Relaxed structures from a DFT study of these cases:
- tetrakis(dimethylamido)titanium adsorbed on amorphous HfO2 with 6.7 OH per nm²
- the reaction O-H* + Ti(NMe2)4 → O-Ti(NMe2)3* + HNMe2 (Ti(NMe2)4 = tetrakis(dimethylamido)titanium) on amorphous HfO2 with 6.7 OH per nm²
- the reaction Ti(NMe2)4 → Ti(NMe2)3* + NMe2* (Ti(NMe2)4 = tetrakis(dimethylamido)titanium) on amorphous HfO2 with 6.7 OH per nm²

They can include metastable forms and reference structures, such as a clean host or a free molecule. Learned potentials proposed many of the starting structures, and made any amorphous part.

A slab (C6H31Hf28N3O63Ti), relaxed in r2SCAN+rVV10 with the first 49 atoms held:
132
Lattice="11.0452 0 0 -0.3012 10.8186 0 0 0 35" pbc="T T F"
H 3.936 6.808 6
O 4.146 7.474 6.655
H 0.503 1.544 7.021
H 2.618 3.776 7.006
O 1.034 0.885 7.479
O 1.971 3.436 7.627
H 6.892 8.544 7.691
O 1.544 9.102 7.87
O 9.528 8.735 8.066
Hf 3.057 7.979 8.209
H 4.377 10.627 8.22
O 2.018 6.307 8.3
O 4.565 9.685 8.312
O 6.901 8.256 8.61
Hf -0.088 9.996 8.558
O 10.165 4.413 8.75
Hf 2.333 1.742 8.914
O 4.261 1.958 8.916
Hf 1.026 4.792 8.981
H 6.879 6.044 8.958
O 9.872 0.572 9.287
O 6.962 5.309 9.578
O 7.57 2.533 9.751
Hf 8.725 8.243 9.782
O 1.72 0.124 9.932
Hf 5.617 9.168 10.042
O 1.548 3.061 10.13
Hf 8.717 4.309 10.109
O 3.958 7.954 10.117
Hf 5.618 2.347 10.356
O 9.403 6.454 10.39
O 10.53 9.066 10.431
O 5.564 0.263 10.567
Hf 8.797 1.012 10.78
O 7.66 9.826 10.836
O 0.983 5.385 10.872
O 5.046 4.194 10.951
O 6.887 7.56 10.973
O 9.74 2.813 11.216
Hf 6.206 5.764 11.69
O 1.466 8.172 11.661
Hf 0.732 10.249 11.7
Hf -0.152 6.857 11.828
Hf 0.517 3.438 11.92
O 7.726 4.499 11.956
O 4.279 2.08 12.061
O 6.846 1.814 12.203
Hf 3.387 7.977 12.179
O 5.192 9.052 12.168
O 9.966 0.183 12.262
O 1.003 1.495 12.36
O 4.178 6.137 12.355
Hf 5.15 0.306 12.644
O 10.286 5.046 12.607
O 2.784 10.186 12.571
Hf 4.04 3.947 12.804
O 9.412 8.109 12.809
Hf 7.382 8.696 12.751
O 2.062 4.076 13.144
O 6.776 6.888 13.459
O 6.697 10.469 13.491
Hf 7.449 3.166 13.595
O 5.798 4.361 13.605
O 0.436 9.918 13.731
O 0.41 6.855 13.931
Hf 10.76 1.066 13.995
O -0.05 3.153 14.189
O 8.833 1.763 14.303
O 3.015 8.102 14.262
O 4.462 0.096 14.552
O 3.85 2.759 14.623
Hf 10.273 5.149 14.597
O 8.307 4.723 14.843
Hf 10.153 8.623 14.755
Hf 2.249 10.088 14.757
O 7.907 8.751 14.874
O 6.486 1.929 15.026
H 5.666 5.083 14.986
O 1.533 1.219 15.087
Hf 1.894 3.316 15.058
Hf 7.836 0.188 15.156
O 3.23 5.176 15.267
Hf 7.497 6.675 15.362
Hf 1.935 6.824 15.403
O 9.57 10.534 15.392
O 9.527 6.848 15.628
Hf 4.731 1.555 15.947
O 0.792 4.973 15.859
O 5.809 5.54 15.879
O 0.971 8.646 15.854
O 6.427 0.101 16.72
O 3.094 10.782 16.692
O 2.931 3.034 16.962
Hf 4.179 4.924 17.038
H 5.849 10.07 17.085
H 6.336 3.347 17.181
O 2.848 6.796 17.249
O 7.078 7.411 17.222
O 5.394 3.166 17.276
H 2.775 0.016 17.424
H 7.702 7.991 17.663
H 2.468 2.812 17.776
H 5.889 6.719 18.038
H 0.429 7.102 18.188
O 5.156 6.151 18.407
H 1.207 4.772 18.528
Ti 3.358 6.984 18.999
N 3.213 4.876 19.189
C 0.366 7.351 19.247
C 1.838 4.414 19.344
H -0.162 8.313 19.331
H 4.343 10.526 19.268
H 1.785 3.309 19.37
H 6.37 9.154 19.585
H 2.755 9.786 19.57
H 10.785 6.596 19.746
N 4.374 8.464 19.749
N 1.682 7.44 19.845
C 3.801 9.788 19.882
H 4.061 3.142 20.068
H 5.071 4.595 20.14
H 6.188 7.475 20.131
C 4.047 4.233 20.206
C 5.752 8.471 20.191
H 1.401 4.75 20.292
H 3.847 10.142 20.924
H 3.663 4.428 21.218
C 1.588 7.797 21.244
H 5.829 8.82 21.232
H 1.061 8.754 21.377
H 2.581 7.892 21.686
H 1.025 7.043 21.815

A slab (C8H38Hf28N4O63Ti), relaxed in r2SCAN+rVV10 with the first 49 atoms held:
142
Lattice="11.0452 0 0 -0.3012 10.8186 0 0 0 35" pbc="T T F"
H 3.936 6.808 6
O 4.146 7.474 6.655
H 0.503 1.544 7.021
H 2.618 3.776 7.006
O 1.034 0.885 7.479
O 1.971 3.436 7.627
H 6.892 8.544 7.691
O 1.544 9.102 7.87
O 9.528 8.735 8.066
Hf 3.057 7.979 8.209
H 4.377 10.627 8.22
O 2.018 6.307 8.3
O 4.565 9.685 8.312
O 6.901 8.256 8.61
Hf -0.088 9.996 8.558
O 10.165 4.413 8.75
Hf 2.333 1.742 8.914
O 4.261 1.958 8.916
Hf 1.026 4.792 8.981
H 6.879 6.044 8.958
O 9.872 0.572 9.287
O 6.962 5.309 9.578
O 7.57 2.533 9.751
Hf 8.725 8.243 9.782
O 1.72 0.124 9.932
Hf 5.617 9.168 10.042
O 1.548 3.061 10.13
Hf 8.717 4.309 10.109
O 3.958 7.954 10.117
Hf 5.618 2.347 10.356
O 9.403 6.454 10.39
O 10.53 9.066 10.431
O 5.564 0.263 10.567
Hf 8.797 1.012 10.78
O 7.66 9.826 10.836
O 0.983 5.385 10.872
O 5.046 4.194 10.951
O 6.887 7.56 10.973
O 9.74 2.813 11.216
Hf 6.206 5.764 11.69
O 1.466 8.172 11.661
Hf 0.732 10.249 11.7
Hf -0.152 6.857 11.828
Hf 0.517 3.438 11.92
O 7.726 4.499 11.956
O 4.279 2.08 12.061
O 6.846 1.814 12.203
Hf 3.387 7.977 12.179
O 5.192 9.052 12.168
O 10.002 0.161 12.216
O 1.013 1.495 12.345
O 4.183 6.121 12.345
O 10.284 5.042 12.591
O 2.792 10.171 12.563
Hf 5.216 0.295 12.652
Hf 4.034 3.964 12.797
O 9.395 8.104 12.806
Hf 7.37 8.751 12.781
O 2.072 3.984 13.153
O 6.746 6.909 13.484
Hf 7.478 3.138 13.588
O 5.787 4.288 13.619
O 6.691 10.467 13.582
O 0.459 9.885 13.711
O 0.373 6.859 13.916
Hf 10.778 1.06 13.952
O 8.853 1.733 14.172
O -0.076 3.154 14.192
O 3.021 8.105 14.255
O 4.45 0.069 14.539
Hf 10.211 5.136 14.575
Hf 10.149 8.576 14.731
Hf 2.236 10.075 14.733
O 8.254 4.743 14.768
H 5.785 4.914 14.933
O 7.937 8.737 14.92
O 3.858 2.805 14.95
O 1.539 1.229 15.07
O 6.54 1.882 15.117
Hf 1.845 3.322 15.104
O 3.23 5.238 15.084
Hf 1.898 6.794 15.346
O 9.666 10.487 15.291
Hf 8.004 0.263 15.351
Hf 7.428 6.716 15.359
O 9.463 6.816 15.642
O 0.746 5.014 15.808
O 5.872 5.37 15.855
O 0.988 8.612 15.859
Hf 4.82 1.436 15.97
H 5.564 9.646 15.965
O 5.931 10.322 16.56
O 3.021 10.809 16.718
H 7.64 3.14 16.769
H 9.392 3.29 16.874
Hf 4.177 4.825 16.868
O 6.525 7.683 17.043
N 8.662 1.321 17.1
O 2.468 3.497 17.174
O 2.811 6.477 17.206
H 2.588 0.299 17.261
C 8.515 2.744 17.283
H 10.766 1.443 17.36
O 5.066 2.939 17.467
H 6.088 6.967 17.542
H 8.84 8.452 17.485
H 1.748 3.953 17.626
H 9.768 10.683 17.713
C 9.878 0.931 17.785
H 5.892 3.048 17.952
H 2.781 7.001 18.007
H 8.469 3.031 18.348
H 3.05 8.931 18.425
Ti 6.129 9.411 18.43
O 4.991 5.616 18.495
C 8.919 8.38 18.566
H 8.942 7.311 18.823
H 9.856 1.205 18.855
H 4.876 6.506 18.873
H 9.877 8.82 18.867
N 7.817 9.061 19.223
H 3.932 0.165 19.299
N 6.04 0.242 19.38
N 4.812 8.344 19.442
C 3.375 8.531 19.39
H 8.015 0.943 19.479
H 6.786 2.21 19.555
H 2.854 7.578 19.597
H 4.596 1.733 19.725
C 4.73 0.652 19.854
C 7.029 1.182 19.86
H 3.016 9.211 20.173
C 8.141 9.327 20.611
H 8.998 10.008 20.69
H 6.225 7.57 20.803
C 5.186 7.891 20.778
H 4.597 0.431 20.925
H 7.053 1.195 20.962
H 4.568 7.033 21.077
H 8.414 8.395 21.127
H 7.297 9.769 21.136
H 5.04 8.679 21.532
